Relaxed surfaces of AgSiCuZnS4 (I-4)

Miller indices refer to the conventional cell with roughly a = 5.6 Å, c = 10.0 Å. A slab's termination, or an adsorbate's site, needn't be the most stable one. Unless it was free, the lattice is the bulk crystal's, which may come from another functional.

A (110) slab with H2O added as an adsorbate (Ag6Cu6H2OS24Si6Zn6), relaxed in r2SCAN with the first 28 atoms held:
51
Lattice="7.8271 0 0 0 10.0583 0 0 0 26.1407" pbc="T T F"
S 3.908 9.046 5.916
S 0.108 4.032 5.957
Cu 2.676 7.517 6.718
Zn 1.269 2.491 6.867
S 5.487 1.389 7.748
S 6.299 6.534 7.655
Si 7.791 5.084 7.803
Si 3.946 9.964 7.761
S 1.856 6.117 8.078
Ag 7.501 0.105 8.187
S 2.071 0.997 8.185
Ag 4.283 5.369 8.252
S 7.764 3.734 9.517
S 4.02 8.768 9.58
Zn 5.818 2.404 9.819
Cu 5.876 7.373 9.756
Cu 1.873 2.536 9.915
Zn 2.046 7.559 9.906
S 3.859 3.695 10.082
S 7.818 8.655 10.162
S 1.708 1.224 11.798
Ag 0.023 4.945 11.789
Si 3.915 4.963 11.811
S 5.631 6.244 11.79
S 2.206 6.253 11.843
Si 7.826 9.992 11.83
S 6.11 1.215 11.85
Ag 3.891 9.974 11.852
S 3.933 3.64 13.495
S 0.055 8.726 13.553
Zn 1.898 2.51 13.744
Cu 2.048 7.601 13.681
Zn 5.919 7.444 13.817
Cu 5.863 2.333 13.894
S 7.746 3.728 14.073
S 3.983 8.757 14.104
Ag 7.454 0.335 15.391
Ag 4.157 5.215 15.435
S 1.824 6.188 15.496
S 2.056 1.055 15.572
Si 0.024 4.998 15.82
Si 3.94 10.044 15.848
S 6.242 6.398 15.883
S 5.42 1.466 15.985
Cu 1.309 2.508 16.92
Zn 2.532 7.339 17.25
S 0.078 4.055 17.703
S 3.838 9.016 17.696
H 1.28 5.543 18.571
O 1.877 6.298 18.851
H 1.449 6.752 19.584

A (110) slab with H2O added as an adsorbate (Ag6Cu6H2OS24Si6Zn6), relaxed in HSE06+D4 with the first 28 atoms held:
51
Lattice="7.8271 0 0 0 10.0583 0 0 0 26.1407" pbc="T T F"
S 3.908 9.046 5.916
S 0.108 4.032 5.957
Cu 2.676 7.517 6.718
Zn 1.269 2.491 6.867
S 5.487 1.389 7.748
S 6.299 6.534 7.655
Si 7.791 5.084 7.803
Si 3.946 9.964 7.761
S 1.856 6.117 8.078
Ag 7.501 0.105 8.187
S 2.071 0.997 8.185
Ag 4.283 5.369 8.252
S 7.764 3.734 9.517
S 4.02 8.768 9.58
Zn 5.818 2.404 9.819
Cu 5.876 7.373 9.756
Cu 1.873 2.536 9.915
Zn 2.046 7.559 9.906
S 3.859 3.695 10.082
S 7.818 8.655 10.162
S 1.708 1.224 11.798
Ag 0.023 4.945 11.789
Si 3.915 4.963 11.811
S 5.631 6.244 11.79
S 2.206 6.253 11.843
Si 7.826 9.992 11.83
S 6.11 1.215 11.85
Ag 3.891 9.974 11.852
S 3.92 3.642 13.477
S 0.049 8.734 13.538
Zn 1.885 2.521 13.72
Cu 2.051 7.616 13.675
Zn 5.914 7.458 13.789
Cu 5.854 2.34 13.886
S 7.743 3.741 14.047
S 3.991 8.776 14.08
Ag 7.44 0.306 15.375
Ag 4.217 5.173 15.414
S 2.05 1.06 15.539
S 1.859 6.148 15.464
Si 3.928 0.003 15.805
Si 0.03 5.021 15.767
S 6.267 6.428 15.852
S 5.417 1.458 15.982
Cu 1.371 2.544 16.915
Zn 2.36 7.44 17.197
S 0.059 4.078 17.639
S 3.798 9.021 17.638
H 0.956 5.759 18.523
O 1.438 6.591 18.787
H 0.865 7.097 19.366
